Relaxed structures from a DFT study of N on O's site in amorphous InGaZnO4 of low density (5.53 g/cm³)

They can include metastable forms and reference structures, such as a clean host or a free molecule. Learned potentials proposed many of the starting structures, and made any amorphous part.

A periodic cell (Ga24In24NO95Zn24, charge -1), relaxed in HSE06:
168
Lattice="13.1141 0 0 0 13.1141 0 0 0 13.1141" pbc="T T T"
O 5.631 2.904 0.395
O 11.451 6.094 0.43
In 9.409 6.416 0.387
N 4.436 7.897 0.438
O 11.799 9.915 0.44
O 11.931 0.489 0.541
O 8.04 1.74 0.542
O 2.273 2.238 0.639
O 3.553 5.052 0.744
Zn 0.603 10.137 0.662
Zn 1.773 4.059 0.909
O 6.231 12.36 0.943
O 8.223 4.699 0.982
Ga 4.877 9.69 1.034
O 6.739 9.284 1.189
In 7.823 11.09 1.208
O 2.264 12.292 1.309
Ga 4.371 6.458 1.623
O 6.226 6.297 1.825
Ga 2.545 0.907 1.851
O 9.738 0.49 2.026
Zn 4.661 3.021 2.083
O 9.382 7.612 2.15
In 10.813 9.178 2.109
O 4.347 1.038 2.213
Zn 12.267 5.863 2.213
Ga 11.543 0.709 2.343
O 9.485 10.685 2.304
Ga 8.341 1.622 2.404
O 1.36 9.728 2.41
O 0.806 4.647 2.498
O 12.405 7.773 2.504
O 4.352 10.67 2.567
Ga 7.411 4.768 2.749
Ga 2.554 11.101 2.697
O 11.663 2.485 2.885
In 7.347 7.887 2.876
In 5.486 12.62 2.938
O 1.448 1.286 3.221
O 8.761 3.239 3.179
O 3.429 6.494 3.228
O 5.977 3.798 3.288
Zn 0.373 2.818 3.405
O 6.988 11.276 3.374
O 7.078 0.921 3.523
O 3.279 3.624 3.566
Ga 2.258 5.11 3.587
Ga 0.213 8.913 3.602
O 12.293 12.836 3.648
O 11.164 5.214 3.739
Ga 10.45 3.519 3.794
Zn 9.83 6.629 3.846
O 7.99 6.069 3.88
O 5.524 8.25 3.866
O 11.772 9.899 3.952
Zn 8.777 10.94 4.097
O 2.129 11.672 4.359
O 8.034 9.121 4.534
Ga 4.521 7.001 4.655
In 6.001 10.051 4.732
Ga 11.578 11.545 4.721
In 0.946 0.183 4.944
In 4.798 3.605 5.025
Ga 6.733 1.23 5.285
O 1.653 5.505 5.267
O 0.511 8.238 5.274
O 4.949 11.796 5.346
O 9.894 11.888 5.301
O 4.906 1.565 5.366
O 0.306 2.179 5.421
O 10.347 7.288 5.611
O 10.427 3.396 5.66
O 5.131 5.592 5.701
O 3.453 7.964 5.767
Ga 1.811 7.204 6.038
Zn 3.072 11.575 6.001
Zn 8.766 8.396 6.148
O 12.806 11.859 6.07
O 7.054 2.843 6.176
Zn 1.349 3.73 6.156
Zn 11.968 8.194 6.344
In 11.013 5.362 6.366
O 7.377 13.028 6.428
O 2.129 0.083 6.825
Zn 3.58 1.298 6.795
O 3.118 3.267 6.787
O 5.975 9.712 6.812
In 12.004 2.183 6.939
O 12.711 4.177 7.044
In 8.881 2.983 7.162
In 9.231 12.43 7.227
Zn 4.323 8.81 7.283
In 5.764 11.984 7.329
O 7.624 7.311 7.438
O 8.868 10.029 7.4
O 10.171 1.359 7.462
In 5.908 5.934 7.573
O 3.39 10.463 7.556
O 9.452 4.916 7.71
O 11.928 6.695 7.724
Ga 12.558 11.133 7.717
O 1.645 7.057 7.82
O 11.881 9.424 7.786
Zn 6.091 2.284 7.906
O 5.004 0.703 8.162
Zn 0.331 5.623 8.17
O 10.976 11.847 8.37
In 7.214 9.418 8.484
O 5.263 4.066 8.559
Ga 8.662 6.252 8.643
O 4.681 7.35 8.617
O 12.619 1.156 8.664
O 7.725 2.567 8.838
Zn 10.262 10 8.801
In 3.222 3.649 8.876
O 0.772 11.312 8.992
Ga 2.596 10.712 9.138
O 6.405 11.239 9.137
In 1.347 0.331 9.217
O 1.509 4.679 9.328
Zn 2.78 7.394 9.28
O 8.769 13.036 9.299
O 7.058 5.651 9.384
Zn 11.683 7.655 9.397
In 10.84 0.461 9.63
O 2.776 1.782 9.557
O 9.668 7.357 9.664
Zn 4.62 0.267 10.082
O 3.048 12.181 10.055
O 2.384 9.181 10.157
Ga 8.03 1.582 10.335
Zn 5.861 7.116 10.269
O 6.982 8.582 10.327
Ga 6.042 4.29 10.384
O 9.116 10.084 10.396
Zn 7.781 11.804 10.465
O 12.728 6.485 10.748
O 11.937 9.213 10.664
Zn 0.555 9.985 10.848
O 4.112 3.65 10.923
Ga 1.088 5.482 10.927
O 6.651 0.471 11.015
O 9.732 1.581 11.144
O 2.72 6.534 11.112
Ga 8.704 8.227 11.052
O 0.847 0.901 11.271
O 7.294 3.296 11.284
O 11.407 12.373 11.335
O 5.426 5.751 11.528
In 2.525 2.132 11.682
In 10.56 10.483 11.92
O 3.969 0.566 12.008
Ga 3.711 5.115 12.005
O 1.685 4.231 12.094
O 7.908 6.918 12.196
In 2.952 8.494 12.193
O 0.919 11.372 12.24
Ga 12.946 12.895 12.263
In 12.137 7.75 12.388
O 10.029 8.345 12.42
Zn 2.922 12.002 12.378
O 0.948 8.562 12.607
O 8.894 11.753 12.59
O 3.854 10.353 12.726
In 9.833 0.509 12.934
In 5.814 0.894 12.941
Ga 7.359 3.423 13.108
Zn 6.274 7.237 13.068
